Relaxed structures from a DFT study of an O vacancy near the interface of amorphous HfO2 on amorphous InGaZnO4

They can include metastable forms and reference structures, such as a clean host or a free molecule. Learned potentials proposed many of the starting structures, and made any amorphous part.

A periodic cell (Ga20Hf40In20O159Zn20, charge +1, net moment 1 μB), relaxed in r2SCAN:
259
Lattice="11 0 0 0 11 0 0 0 26.3517" pbc="T T T"
O 6.055 8.357 0.117
In 1.701 9.466 0.096
O 5.296 0.004 0.435
O 4.153 5.703 0.516
Ga 0.882 4.213 0.651
O 3.357 8.316 0.674
O 0.05 5.809 0.915
Zn 5.294 1.938 0.96
In 8.905 2.561 1.008
O 0.007 8.345 1.015
In 9.919 10.198 1.333
O 7.851 9.742 1.436
Zn 7.196 7.75 1.635
In 4.795 9.53 1.772
O 7.062 5.382 1.868
O 0.973 10.377 1.965
Zn 7.317 0.489 2.097
In 2.029 1.116 2.086
O 6.897 2.435 2.087
O 1.308 3.278 2.209
In 3.682 6.586 2.344
O 8.972 7.275 2.297
O 3.913 2.011 2.352
Ga 0.14 7.038 2.357
O 9.346 0.941 2.562
O 9.308 3.784 2.76
O 5.472 7.771 2.757
Zn 6.094 4.006 2.925
Ga 8.641 5.53 2.866
O 1.832 7.546 2.936
O 3.284 10.292 3.02
Zn 3.093 3.453 3.324
O 5.984 10.808 3.381
O 4.469 4.842 3.489
Ga 1.642 9.355 3.504
O 10.514 6.011 3.814
Zn 4.339 0.717 3.874
In 0.223 4.006 3.919
O 10.581 9.277 3.872
O 1.238 1.083 4.138
Zn 8.404 2.529 4.129
In 10.326 0.33 4.511
O 7.837 6.045 4.552
In 9.316 7.762 4.632
O 2.062 4.149 4.802
O 3.735 6.981 4.821
In 5.876 7.363 4.763
O 6.782 3.373 4.92
Ga 6.983 10.453 4.863
O 7.457 8.726 4.977
O 8.309 0.747 5.223
O 10.13 2.861 5.243
O 3.788 1.77 5.365
O 2.053 9.457 5.35
In 3.728 5.018 5.633
Ga 7.307 4.862 5.897
In 2.033 0.727 6.08
Zn 5.437 2.262 6.082
Ga 3.07 8.12 6.095
O 6.045 0.172 6.285
O 5.732 5.777 6.257
O 0.026 10.803 6.473
O 9.963 7.634 6.601
O 4.854 8.545 6.645
Zn 0.482 8.863 6.832
Ga 10.645 3.159 6.997
Ga 7.793 1.052 7.111
O 8.364 4.947 7.397
O 1.94 7.489 7.377
Ga 4.932 10.224 7.434
O 0.102 4.862 7.502
O 1.016 2.007 7.611
O 3.371 4.595 7.62
O 3.16 10.714 7.638
O 6.517 2.353 7.654
Ga 9.771 6.177 7.661
O 9.223 2.229 7.8
Zn 5.596 7.054 7.766
O 8.506 10.63 8.031
Zn 1.791 5.674 8.123
In 10.442 0.448 8.436
O 7.258 7.315 8.694
O 0.628 9.575 8.839
In 7.817 3.53 8.952
O 5.79 10.486 9.002
Zn 2.033 2.338 9.181
Ga 2.419 10.043 9.235
Ga 4.235 4.584 9.319
O 4.56 6.508 9.284
In 7.595 9.25 9.26
O 10.285 6.745 9.388
Zn 5.508 1.436 9.456
O 3.956 2.713 9.556
O 6.114 4.516 10.049
O 3.675 8.954 9.996
O 2.446 5.441 10.135
Ga 10.918 8.41 10.116
O 2.167 0.512 10.258
O 7.194 1.987 10.259
O 10.12 0.963 10.407
O 9.048 4.013 10.595
In 6.362 6.644 10.574
Ga 3.184 7.194 10.565
O 9.282 9.101 10.625
Ga 9.654 5.737 10.813
O 1.359 2.796 10.961
O 1.425 7.943 11.091
O 6.497 8.819 11.077
Ga 4.93 9.877 11.129
O 5.074 0.701 11.315
In 8.331 0.663 11.349
Zn 0.668 0.608 11.561
In 3.395 1.863 11.582
O 8.196 6.469 11.641
Zn 6.76 3.343 11.719
Ga 1.722 4.448 11.661
O 0.018 5.243 11.929
O 4.567 6.779 11.907
O 3.507 3.937 12.155
In 9.871 3.237 12.439
In 8.581 8.466 12.569
O 0.277 9.947 12.556
O 4.226 9.43 12.786
O 7.925 2.171 12.879
Ga 4.48 5.245 12.893
Ga 1.055 8.322 12.975
O 8.07 10.518 13.021
O 10.761 1.547 13.182
O 6.197 4.537 13.163
O 2.618 0.996 13.303
O 2.005 6.671 13.45
O 10.386 7.49 13.38
Zn 5.499 8.242 13.479
O 1.16 3.906 13.595
Zn 7.759 5.806 13.735
O 7.205 7.635 13.848
Zn 10.248 10.716 13.936
O 9.37 4.599 13.986
Hf 0.205 5.716 14.138
Zn 3.26 10.313 14.151
Hf 1.407 2.106 14.446
Hf 7.405 0.957 14.609
O 4.246 5.495 14.725
O 1.841 8.838 14.733
O 5.634 2.239 15.038
Hf 2.974 7.101 15.265
O 4.683 8.197 15.306
Hf 5.66 4.212 15.385
O 8.95 10.869 15.385
O 0.645 0.295 15.512
O 8.409 2.343 15.714
O 7.318 5.203 15.705
O 6.068 10.815 15.704
O 2.858 2.598 15.823
O 1.62 5.628 15.833
O 0.069 2.774 15.91
O 10.171 5.998 15.924
O 3.326 10.713 16.055
Hf 9.165 4.249 16.197
Hf 4.491 1.25 16.492
Hf 9.982 1.14 16.569
Hf 5.808 9.026 16.748
Hf 1.271 9.702 16.684
O 7.478 8.024 16.881
O 2.379 7.822 17.126
O 10.784 8.234 17.104
O 5.345 4.242 17.321
Hf 0.578 6.386 17.448
Hf 1.722 3.314 17.451
O 10.844 4.294 17.648
O 10.418 10.569 17.82
O 5.055 7.373 17.89
O 5.805 1.443 18.018
O 8.271 4.574 17.972
Hf 6.692 6.063 18.112
Hf 8.997 8.728 18.076
O 3.418 2.241 18.244
O 9.286 1.964 18.297
O 2.198 10.208 18.336
O 2.077 5.084 18.546
O 5.049 9.888 18.5
O 7.903 10.364 18.529
O 0.975 1.914 18.605
Hf 3.502 8.453 18.978
Hf 5.155 3.188 19.133
O 8.068 7.144 19.145
Hf 9.769 3.772 19.304
O 10.542 6.044 19.304
Hf 9.597 0.41 19.615
Hf 2.488 0.798 19.638
O 1.617 7.691 19.643
Hf 6.24 0.216 19.699
O 5.793 5.248 19.688
O 9.929 8.775 19.924
O 6.785 2.482 20.138
O 4.49 1.237 20.348
Hf 1.341 5.693 20.362
O 0.425 0.105 20.584
O 8.593 4.775 20.573
O 4.215 7.55 20.64
O 2.932 9.871 20.59
O 9.614 2.178 20.776
O 4.08 3.797 20.77
O 0.377 3.974 20.75
O 8.034 0.116 20.881
Hf 9.213 6.707 20.85
Hf 0.741 9.051 20.978
O 2.177 1.926 21.352
O 5.902 9.858 21.387
Hf 4.605 5.682 21.559
Hf 7.459 3.512 21.711
O 0.117 6.927 21.728
O 7.794 7.73 21.842
Hf 0.302 2.199 21.885
O 2.512 5.869 21.968
Hf 4.095 9.167 22.227
Hf 4.024 2.282 22.271
O 6.421 5.154 22.308
Hf 7.762 9.705 22.311
O 10.028 9.385 22.43
O 2.025 8.616 22.558
O 4 0.158 22.806
O 6.065 2.366 22.814
O 8.852 5.582 22.939
O 4.995 7.327 23.107
O 4.081 4.215 23.227
O 8.583 2.861 23.281
Hf 1.467 6.889 23.427
O 0.489 0.754 23.453
O 0.265 3.285 23.608
Hf 7.136 6.676 23.555
O 8.458 0.013 23.866
O 7.085 8.707 24.043
O 3.044 1.981 24.168
Hf 10.302 10.249 24.192
Hf 9.62 4.364 24.318
O 6.087 0.236 24.472
Hf 7.164 1.972 24.536
O 0.024 5.91 24.56
O 3.846 9.27 24.557
O 2.909 6.303 24.686
Hf 4.112 0.258 24.823
O 0.601 8.485 24.794
O 5.786 5.789 24.98
Hf 1.14 1.869 25.053
Hf 3.983 4.334 25.173
O 8.449 6.328 25.364
Hf 4.463 7.423 25.369
O 5.395 2.823 25.588
O 8.096 3.649 25.648
O 9.191 9.123 25.626
Hf 7.225 9.966 25.69
Hf 10.18 7.263 25.829
O 2.204 3.618 25.91
O 10.969 0.237 25.951
O 2.503 0.514 26.23
O 10.64 3.076 26.163
O 7.931 0.975 26.267
Zn 7.013 5.173 26.337

A periodic cell (Ga20Hf40In20O159Zn20, charge +1, net moment 1 μB), relaxed in r2SCAN:
259
Lattice="11 0 0 0 11 0 0 0 26.3517" pbc="T T T"
O 5.984 8.328 0.068
In 1.665 9.445 0.075
O 4.101 5.657 0.503
O 5.306 10.994 0.453
Ga 0.951 4.111 0.687
O 3.321 8.289 0.682
O 0.271 5.756 0.91
Zn 5.292 1.923 0.996
In 8.931 2.471 1.032
O 0.068 8.314 1.042
Zn 7.149 7.62 1.49
O 7.82 9.631 1.457
O 8.991 6.991 1.616
In 9.907 10.026 1.55
In 4.821 9.467 1.724
O 6.952 5.296 1.863
Zn 7.298 0.418 2.038
In 2.049 1.097 2.074
O 1.024 10.323 2.058
O 6.915 2.376 2.157
O 1.315 3.213 2.272
In 3.714 6.503 2.337
Ga 0.287 6.985 2.309
O 3.922 1.995 2.394
O 9.358 0.909 2.565
O 9.318 3.798 2.719
Ga 8.617 5.532 2.707
O 5.494 7.708 2.719
Zn 6.041 3.95 2.955
O 1.909 7.502 2.996
O 3.399 10.257 3.047
O 6.034 10.759 3.394
O 4.402 4.778 3.534
Ga 1.831 9.324 3.47
Zn 3.06 3.295 3.558
O 10.415 6.119 3.706
O 10.275 9.307 3.748
Zn 4.425 0.706 3.875
In 0.185 4.07 3.891
Zn 8.382 2.52 4.072
O 1.262 1.087 4.153
O 7.851 6.108 4.429
In 10.342 0.33 4.509
In 5.867 7.415 4.744
In 9.299 7.762 4.728
O 3.752 7.018 4.838
O 6.801 3.412 4.91
O 1.974 4.224 4.876
Ga 7.022 10.466 4.885
O 7.444 8.731 5.091
O 8.326 0.778 5.234
O 10.113 2.918 5.225
O 3.793 1.859 5.298
O 2 9.426 5.326
In 3.719 5.066 5.638
Ga 7.346 4.926 5.826
In 2.04 0.769 6.079
Zn 5.452 2.31 6.067
Ga 3.076 8.145 6.119
O 5.773 5.824 6.222
O 6.027 0.225 6.258
O 0.037 10.816 6.471
O 10.003 7.65 6.645
O 4.853 8.579 6.655
Zn 0.504 8.89 6.875
Ga 10.662 3.198 6.969
Ga 7.811 1.102 7.105
O 8.378 4.988 7.351
O 1.958 7.521 7.409
Ga 4.947 10.261 7.424
O 0.11 4.883 7.542
O 1.029 2.039 7.599
O 6.527 2.388 7.648
O 3.392 4.632 7.619
O 3.161 10.734 7.604
Ga 9.78 6.195 7.703
Zn 5.637 7.08 7.749
O 9.242 2.271 7.792
O 8.516 10.672 8.022
Zn 1.802 5.697 8.14
In 10.451 0.491 8.434
O 7.296 7.347 8.685
O 0.639 9.618 8.849
In 7.835 3.573 8.936
O 5.806 10.528 8.988
Zn 2.05 2.379 9.172
Ga 2.434 10.079 9.226
Ga 4.263 4.62 9.318
O 4.592 6.544 9.272
In 7.612 9.288 9.253
Zn 5.536 1.479 9.447
O 10.311 6.785 9.408
O 3.976 2.749 9.542
O 6.141 4.552 10.04
O 3.696 8.992 9.975
O 2.471 5.479 10.135
Ga 10.936 8.456 10.137
O 2.192 0.551 10.245
O 7.226 2.02 10.251
O 10.141 1 10.408
O 9.065 4.048 10.588
In 6.391 6.683 10.567
Ga 3.209 7.234 10.553
O 9.295 9.148 10.629
Ga 9.677 5.767 10.823
O 1.388 2.832 10.954
O 1.452 7.984 11.092
O 6.511 8.86 11.06
Ga 4.946 9.919 11.114
O 5.101 0.741 11.301
In 8.352 0.69 11.352
Zn 0.693 0.646 11.556
In 3.421 1.897 11.574
O 8.221 6.509 11.633
Zn 6.797 3.375 11.711
Ga 1.75 4.482 11.665
O 0.039 5.266 11.934
O 4.59 6.813 11.897
O 3.544 3.973 12.135
In 9.895 3.268 12.44
In 8.61 8.502 12.58
O 0.301 9.983 12.553
O 4.235 9.469 12.764
O 7.962 2.205 12.877
Ga 4.513 5.277 12.882
Ga 1.083 8.361 12.979
O 8.104 10.554 13.036
O 10.811 1.589 13.179
O 6.224 4.564 13.158
O 2.666 1.034 13.307
O 2.022 6.708 13.45
O 10.413 7.524 13.382
Zn 5.507 8.268 13.443
O 1.21 3.95 13.589
Zn 7.78 5.834 13.733
O 7.209 7.652 13.809
O 9.391 4.633 13.988
Zn 10.302 10.766 13.951
Hf 0.226 5.744 14.143
Zn 3.308 10.352 14.162
Hf 1.457 2.153 14.446
Hf 7.456 0.995 14.624
O 4.263 5.525 14.713
O 1.875 8.88 14.734
O 5.681 2.281 15.042
Hf 2.995 7.127 15.258
O 4.689 8.238 15.262
Hf 5.677 4.245 15.379
O 9.012 10.923 15.403
O 0.701 0.336 15.522
O 8.46 2.384 15.726
O 7.324 5.25 15.712
O 6.103 10.881 15.705
O 2.902 2.642 15.833
O 1.639 5.653 15.829
O 0.12 2.818 15.893
O 10.193 6.027 15.932
O 3.404 10.741 16.074
Hf 9.178 4.291 16.213
Hf 4.535 1.306 16.513
Hf 10.043 1.198 16.599
O 7.526 8.278 16.706
Hf 5.782 9.093 16.714
Hf 1.3 9.729 16.677
O 2.412 7.838 17.125
O 10.826 8.272 17.065
O 5.368 4.228 17.322
Hf 0.609 6.415 17.448
Hf 1.74 3.331 17.461
O 10.838 4.279 17.664
O 5.09 7.387 17.842
O 10.421 10.592 17.822
Hf 9.002 8.833 17.949
O 8.256 4.581 17.976
O 5.83 1.446 18.062
Hf 6.617 6.02 18.111
O 9.292 1.982 18.319
O 3.44 2.253 18.266
O 2.224 10.204 18.339
O 1 1.863 18.531
O 5.063 9.876 18.539
O 2.076 5.105 18.551
O 7.918 10.431 18.554
O 8.035 7.226 18.977
Hf 3.495 8.455 18.984
Hf 5.194 3.187 19.185
O 10.545 6.05 19.244
Hf 9.725 3.798 19.324
Hf 9.557 0.43 19.639
Hf 2.496 0.806 19.627
O 1.594 7.697 19.634
Hf 6.236 0.178 19.736
O 5.733 5.273 19.672
O 9.908 8.782 19.875
O 6.823 2.593 20.213
O 4.519 1.235 20.371
Hf 1.3 5.686 20.376
O 0.401 0.115 20.584
O 8.59 4.875 20.58
Hf 9.196 6.847 20.637
O 4.178 7.532 20.639
O 2.908 9.865 20.604
O 0.38 3.942 20.726
O 9.595 2.2 20.801
O 4.048 3.781 20.775
O 8.016 0.097 20.932
Hf 0.732 9.058 20.983
O 2.179 1.894 21.358
O 5.9 9.785 21.396
Hf 4.519 5.662 21.572
O 0.036 6.898 21.701
Hf 7.546 3.578 21.84
Hf 0.299 2.153 21.895
O 7.843 7.633 21.886
O 2.44 5.859 21.992
Hf 4.059 9.14 22.242
Hf 4.04 2.257 22.279
O 6.319 5.149 22.274
Hf 7.762 9.635 22.338
O 10.026 9.365 22.416
O 1.968 8.58 22.565
O 4.031 0.125 22.809
O 6.083 2.403 22.87
O 8.612 5.198 23.068
O 4.917 7.303 23.135
O 4.014 4.173 23.232
O 8.647 2.648 23.349
O 0.462 0.69 23.461
Hf 1.341 6.861 23.465
O 0.314 3.224 23.626
Hf 7.086 6.586 23.568
O 8.446 10.888 23.928
O 7.057 8.642 24.034
O 3.042 1.906 24.163
Hf 10.312 10.148 24.23
Hf 9.64 4.196 24.391
O 6.086 0.173 24.47
Hf 7.166 1.893 24.558
O 10.869 5.867 24.573
O 3.772 9.25 24.569
O 2.808 6.267 24.693
Hf 4.12 0.219 24.84
O 0.542 8.398 24.824
O 5.704 5.718 24.973
Hf 1.155 1.778 25.059
Hf 3.973 4.272 25.177
O 8.309 6.322 25.342
Hf 4.376 7.373 25.344
O 5.383 2.78 25.617
O 8.095 3.566 25.709
O 9.174 9.042 25.662
Hf 7.245 9.896 25.681
O 2.24 3.496 25.941
O 0.035 0.112 25.973
Hf 10.034 7.168 25.958
O 10.672 2.986 26.198
O 2.532 0.494 26.278
O 7.919 0.9 26.308
Zn 6.966 5.089 26.315

A periodic cell (Ga20Hf40In20O159Zn20), relaxed in r2SCAN:
259
Lattice="11 0 0 0 11 0 0 0 26.3517" pbc="T T T"
O 6.024 8.382 0.066
In 1.676 9.484 0.098
O 5.305 0.029 0.428
O 4.148 5.713 0.496
Ga 0.966 4.161 0.683
O 3.354 8.342 0.661
O 0.327 5.823 0.913
Zn 5.307 1.958 0.974
In 8.946 2.537 1.003
O 0.059 8.365 1.057
O 7.856 9.709 1.433
O 8.973 7.003 1.531
Zn 7.167 7.697 1.512
In 9.937 10.096 1.591
In 4.836 9.523 1.734
O 6.958 5.332 1.864
Zn 7.338 0.484 2.061
In 2.06 1.151 2.08
O 6.927 2.427 2.102
O 1.058 10.363 2.057
O 1.335 3.26 2.269
In 3.751 6.533 2.349
Ga 0.344 7.038 2.317
O 3.941 2.039 2.375
O 9.365 0.985 2.568
O 9.337 3.856 2.707
Ga 8.627 5.588 2.696
O 5.519 7.766 2.724
Zn 6.064 3.975 2.955
O 1.955 7.572 2.99
O 3.424 10.31 3.06
O 6.056 10.811 3.384
O 4.426 4.81 3.524
Ga 1.858 9.389 3.495
Zn 3.076 3.341 3.553
O 10.416 6.195 3.683
O 10.276 9.375 3.754
Zn 4.447 0.766 3.876
In 0.198 4.132 3.889
Zn 8.425 2.569 4.075
O 1.285 1.095 4.157
O 7.863 6.159 4.421
In 10.353 0.388 4.544
In 9.314 7.819 4.748
O 3.769 7.034 4.849
In 5.882 7.452 4.757
O 6.83 3.444 4.893
O 1.987 4.278 4.871
Ga 7.027 10.511 4.89
O 7.453 8.777 5.104
O 8.33 0.821 5.246
O 10.147 2.94 5.219
O 3.799 1.916 5.293
O 2.017 9.452 5.348
In 3.755 5.07 5.647
Ga 7.37 4.961 5.814
In 2.059 0.815 6.095
Zn 5.464 2.365 6.062
Ga 3.087 8.159 6.129
O 5.794 5.849 6.23
O 6.021 0.262 6.259
O 0.055 10.85 6.495
O 10.014 7.691 6.668
O 4.861 8.603 6.671
Zn 0.521 8.926 6.896
Ga 10.669 3.233 6.974
Ga 7.812 1.137 7.114
O 8.389 5.018 7.352
O 1.971 7.554 7.434
Ga 4.953 10.291 7.428
O 0.117 4.919 7.547
O 1.034 2.077 7.615
O 3.398 4.65 7.635
O 3.171 10.772 7.628
O 6.522 2.418 7.656
Ga 9.784 6.228 7.715
O 9.247 2.306 7.797
Zn 5.643 7.099 7.758
O 8.515 10.708 8.04
Zn 1.813 5.72 8.134
In 10.453 0.526 8.45
O 7.3 7.361 8.703
In 7.827 3.608 8.934
O 0.642 9.645 8.877
O 5.805 10.545 9.002
Zn 2.044 2.406 9.195
Ga 2.441 10.106 9.238
Ga 4.26 4.64 9.328
O 4.588 6.573 9.283
In 7.612 9.306 9.257
O 10.304 6.804 9.43
Zn 5.526 1.495 9.453
O 3.969 2.767 9.575
O 3.688 9.015 10.012
O 6.129 4.575 10.055
O 7.214 2.049 10.248
O 2.48 5.488 10.155
Ga 10.936 8.474 10.153
O 2.189 0.571 10.269
O 10.127 1.026 10.43
O 9.053 4.067 10.599
In 6.381 6.7 10.576
Ga 3.206 7.248 10.565
O 9.29 9.159 10.643
Ga 9.669 5.784 10.84
O 1.363 2.848 10.975
O 1.447 7.98 11.112
O 6.511 8.867 11.078
Ga 4.949 9.929 11.139
In 8.319 0.694 11.338
O 5.104 0.753 11.325
Zn 0.682 0.641 11.566
In 3.416 1.905 11.593
Zn 6.788 3.385 11.715
Ga 1.742 4.496 11.675
O 8.206 6.513 11.661
O 0.035 5.278 11.945
O 4.585 6.825 11.919
O 3.517 3.972 12.184
In 9.891 3.256 12.421
In 8.586 8.504 12.581
O 0.293 9.973 12.558
O 4.249 9.48 12.798
O 7.939 2.199 12.879
Ga 4.5 5.286 12.895
Ga 1.067 8.347 12.99
O 8.069 10.554 13.024
O 10.777 1.573 13.193
O 6.21 4.566 13.166
O 2.631 1.025 13.309
O 10.396 7.521 13.395
O 2.014 6.69 13.466
Zn 5.507 8.275 13.489
O 1.169 3.933 13.612
Zn 7.768 5.837 13.741
O 7.213 7.668 13.862
Zn 10.26 10.746 13.935
O 9.379 4.618 13.982
Hf 0.21 5.737 14.15
Zn 3.267 10.341 14.164
Hf 1.416 2.132 14.452
Hf 7.412 0.972 14.605
O 4.258 5.519 14.732
O 1.85 8.858 14.745
O 5.641 2.249 15.031
Hf 2.98 7.113 15.279
O 4.681 8.221 15.311
Hf 5.665 4.222 15.38
O 8.96 10.883 15.382
O 0.654 0.307 15.521
O 8.417 2.354 15.716
O 7.319 5.216 15.7
O 6.08 10.828 15.712
O 2.867 2.62 15.832
O 1.626 5.641 15.848
O 0.075 2.783 15.917
O 10.176 6.011 15.934
O 3.337 10.733 16.068
Hf 9.169 4.261 16.191
Hf 4.499 1.269 16.497
Hf 9.987 1.149 16.576
Hf 1.262 9.709 16.693
Hf 5.808 9.04 16.76
O 7.475 8.034 16.883
O 2.377 7.831 17.137
O 10.784 8.238 17.116
O 5.345 4.223 17.315
Hf 1.724 3.321 17.461
Hf 0.583 6.392 17.469
O 10.843 4.298 17.651
O 10.412 10.569 17.82
O 5.051 7.369 17.885
O 5.799 1.437 18.031
O 8.267 4.567 17.955
Hf 6.683 6.056 18.116
Hf 8.991 8.724 18.086
O 9.274 1.952 18.305
O 3.412 2.242 18.253
O 2.194 10.21 18.34
O 5.044 9.878 18.518
O 7.893 10.358 18.541
O 0.966 1.916 18.604
O 2.071 5.085 18.563
Hf 3.491 8.448 18.985
Hf 5.15 3.183 19.144
O 8.057 7.137 19.146
Hf 9.766 3.753 19.299
O 10.531 6.042 19.309
Hf 9.588 0.397 19.626
Hf 2.474 0.795 19.646
O 1.598 7.683 19.646
Hf 6.233 0.206 19.722
O 5.77 5.24 19.679
O 9.914 8.79 19.93
O 6.77 2.471 20.158
O 4.475 1.226 20.353
Hf 1.328 5.69 20.388
O 8.55 4.749 20.518
O 0.42 0.097 20.586
O 4.194 7.533 20.638
O 2.917 9.86 20.597
O 9.61 2.167 20.782
O 4.057 3.789 20.77
O 0.356 3.97 20.76
O 8.029 0.111 20.899
Hf 9.198 6.661 20.85
Hf 0.722 9.044 20.997
O 2.159 1.918 21.361
O 5.902 9.836 21.388
Hf 4.568 5.67 21.572
Hf 7.462 3.507 21.727
O 0.092 6.911 21.739
O 7.808 7.712 21.843
Hf 0.286 2.185 21.91
O 2.483 5.871 21.994
Hf 4.081 9.156 22.232
Hf 4.015 2.266 22.275
O 6.393 5.141 22.299
Hf 7.775 9.683 22.321
O 10.044 9.377 22.442
O 1.998 8.604 22.576
O 4.011 0.145 22.797
O 6.052 2.371 22.82
O 8.837 5.503 22.853
O 4.971 7.311 23.102
O 4.058 4.199 23.227
O 8.572 2.821 23.288
O 0.455 0.735 23.474
Hf 7.119 6.657 23.539
Hf 1.401 6.891 23.48
O 0.262 3.278 23.621
O 8.465 10.944 23.907
O 7.059 8.691 24.023
O 3.031 1.937 24.152
Hf 10.319 10.18 24.244
Hf 9.599 4.371 24.302
O 6.09 0.233 24.458
O 3.833 9.266 24.533
Hf 7.148 1.974 24.551
O 10.953 5.905 24.607
O 2.878 6.291 24.685
Hf 4.117 0.242 24.824
O 0.58 8.439 24.844
O 5.758 5.781 24.969
Hf 1.139 1.832 25.067
Hf 3.987 4.339 25.174
O 8.396 6.245 25.242
Hf 4.432 7.421 25.356
O 5.409 2.839 25.592
O 9.164 9.039 25.616
O 8.119 3.63 25.66
Hf 7.26 9.966 25.671
O 2.259 3.549 25.926
O 0.015 0.158 25.989
Hf 10.065 7.21 25.962
O 10.692 3.043 26.198
O 2.526 0.523 26.252
O 7.923 0.97 26.264
Zn 6.99 5.136 26.326
